Relaxed surfaces of LiVMoO6 (P21/m)

Miller indices refer to the conventional cell with roughly a = 9.3 Å, b = 3.6 Å, c = 6.7 Å, beta = 110.6°. A slab's termination, or an adsorbate's site, needn't be the most stable one. Unless it was free, the lattice is the bulk crystal's, which may come from another functional.

A (001) slab (4 Li, 4 Mo, 24 O and 4 V atoms), relaxed in r2SCAN with the first 18 atoms held:
36
Lattice="3.6185 0 0 0 9.3789 0 0 0 27.2557" pbc="T T F"
Li 0.905 4.191 6.668
O 2.714 3.466 6.797
O 0.905 8.432 6.868
O 0.905 5.865 7.539
Mo 0.905 7.447 8.222
O 2.714 1.236 8.292
V 2.714 2.891 8.35
O 0.905 3.184 8.786
O 2.714 7.731 8.822
O 2.714 4.413 9.667
O 0.905 9.241 9.687
Mo 2.714 0.198 10.24
V 0.905 4.619 10.206
O 0.905 6.321 10.329
O 2.714 1.765 10.915
O 2.714 8.539 11.597
O 0.905 4.028 11.711
Li 0.905 6.99 12.237
Li 2.714 3.061 12.54
O 2.714 6.009 13.093
O 0.905 1.562 13.168
O 0.905 8.32 13.784
Mo 0.905 0.49 14.498
O 2.714 3.72 14.47
V 2.714 5.395 14.592
O 2.714 0.809 15.075
O 0.905 5.655 15.128
O 0.905 2.303 15.968
O 2.714 6.837 16.025
V 0.905 7.152 16.441
O 0.905 8.808 16.439
Mo 2.714 2.575 16.573
O 2.714 4.16 17.248
O 2.714 1.591 17.928
O 0.905 6.604 18.004
Li 2.714 5.856 18.104

A (001) slab (8 Li, 8 Mo, 48 O and 8 V atoms), relaxed in r2SCAN with the first 36 atoms held:
72
Lattice="7.2371 0 0 0 9.3789 0 0 0 27.2557" pbc="T T F"
Li 0.905 4.191 6.668
Li 4.523 4.191 6.668
O 2.714 3.466 6.797
O 6.332 3.466 6.797
O 0.905 8.432 6.868
O 4.523 8.432 6.868
O 0.905 5.865 7.539
O 4.523 5.865 7.539
Mo 0.905 7.447 8.222
Mo 4.523 7.447 8.222
O 2.714 1.236 8.292
O 6.332 1.236 8.292
V 2.714 2.891 8.35
V 6.332 2.891 8.35
O 0.905 3.184 8.786
O 4.523 3.184 8.786
O 2.714 7.731 8.822
O 6.332 7.731 8.822
O 2.714 4.413 9.667
O 6.332 4.413 9.667
O 0.905 9.241 9.687
O 4.523 9.241 9.687
Mo 2.714 0.198 10.24
Mo 6.332 0.198 10.24
V 0.905 4.619 10.206
V 4.523 4.619 10.206
O 0.905 6.321 10.329
O 4.523 6.321 10.329
O 2.714 1.765 10.915
O 6.332 1.765 10.915
O 2.714 8.539 11.597
O 6.332 8.539 11.597
O 0.905 4.028 11.711
O 4.523 4.028 11.711
Li 0.905 6.99 12.237
Li 4.523 6.99 12.237
Li 2.469 3.016 12.574
Li 6.088 3.017 12.577
O 2.732 5.995 13.107
O 6.352 5.995 13.111
O 0.987 1.543 13.188
O 4.601 1.543 13.188
O 0.913 8.302 13.796
O 4.532 8.301 13.796
Mo 0.928 0.467 14.516
Mo 4.546 0.467 14.516
O 2.73 3.701 14.482
O 6.348 3.7 14.484
V 2.741 5.377 14.602
V 6.36 5.375 14.606
O 2.747 0.785 15.095
O 6.365 0.788 15.091
O 0.931 5.632 15.147
O 4.549 5.632 15.147
O 0.933 2.282 15.987
O 4.551 2.282 15.987
O 2.742 6.824 16.031
O 6.36 6.809 16.05
V 0.936 7.13 16.455
V 4.548 7.13 16.455
O 0.94 8.788 16.451
O 4.566 8.788 16.45
Mo 2.743 2.553 16.594
Mo 6.361 2.55 16.594
O 2.743 4.138 17.271
O 6.361 4.132 17.277
O 2.741 1.568 17.948
O 6.36 1.56 17.944
O 0.94 6.585 18.019
O 4.544 6.585 18.018
Li 2.742 5.831 18.134
Li 6.36 5.845 18.104

A (001) slab (8 Li, 8 Mo, 48 O and 8 V atoms), relaxed in HSE06+D4 with the first 36 atoms held:
72
Lattice="7.2371 0 0 0 9.3789 0 0 0 27.2557" pbc="T T F"
Li 0.905 4.191 6.668
Li 4.523 4.191 6.668
O 2.714 3.466 6.797
O 6.332 3.466 6.797
O 0.905 8.432 6.868
O 4.523 8.432 6.868
O 0.905 5.865 7.539
O 4.523 5.865 7.539
Mo 0.905 7.447 8.222
Mo 4.523 7.447 8.222
O 2.714 1.236 8.292
O 6.332 1.236 8.292
V 2.714 2.891 8.35
V 6.332 2.891 8.35
O 0.905 3.184 8.786
O 4.523 3.184 8.786
O 2.714 7.731 8.822
O 6.332 7.731 8.822
O 2.714 4.413 9.667
O 6.332 4.413 9.667
O 0.905 9.241 9.687
O 4.523 9.241 9.687
Mo 2.714 0.198 10.24
Mo 6.332 0.198 10.24
V 0.905 4.619 10.206
V 4.523 4.619 10.206
O 0.905 6.321 10.329
O 4.523 6.321 10.329
O 2.714 1.765 10.915
O 6.332 1.765 10.915
O 2.714 8.539 11.597
O 6.332 8.539 11.597
O 0.905 4.028 11.711
O 4.523 4.028 11.711
Li 0.905 6.99 12.237
Li 4.523 6.99 12.237
Li 2.714 3.092 12.525
Li 6.332 3.092 12.525
O 2.714 5.988 13.079
O 6.332 5.988 13.079
O 0.905 1.537 13.164
O 4.523 1.537 13.164
O 0.905 8.326 13.736
O 4.523 8.326 13.736
O 2.714 3.72 14.441
O 6.332 3.72 14.441
Mo 0.905 0.468 14.469
Mo 4.523 0.468 14.469
V 2.714 5.376 14.559
V 6.332 5.376 14.559
O 2.714 0.775 15.043
O 6.332 0.775 15.043
O 0.905 5.646 15.075
O 4.523 5.646 15.075
O 0.905 2.243 15.94
O 4.523 2.243 15.94
O 2.714 6.754 16.019
O 6.332 6.754 16.019
V 0.905 7.088 16.408
V 4.523 7.088 16.408
O 0.905 8.725 16.382
O 4.523 8.725 16.382
Mo 2.714 2.502 16.54
Mo 6.332 2.502 16.54
O 2.714 4.068 17.22
O 6.332 4.068 17.22
O 2.714 1.525 17.877
O 6.332 1.525 17.877
Li 2.714 5.788 18.023
Li 6.332 5.788 18.023
O 0.905 6.546 17.956
O 4.523 6.546 17.956
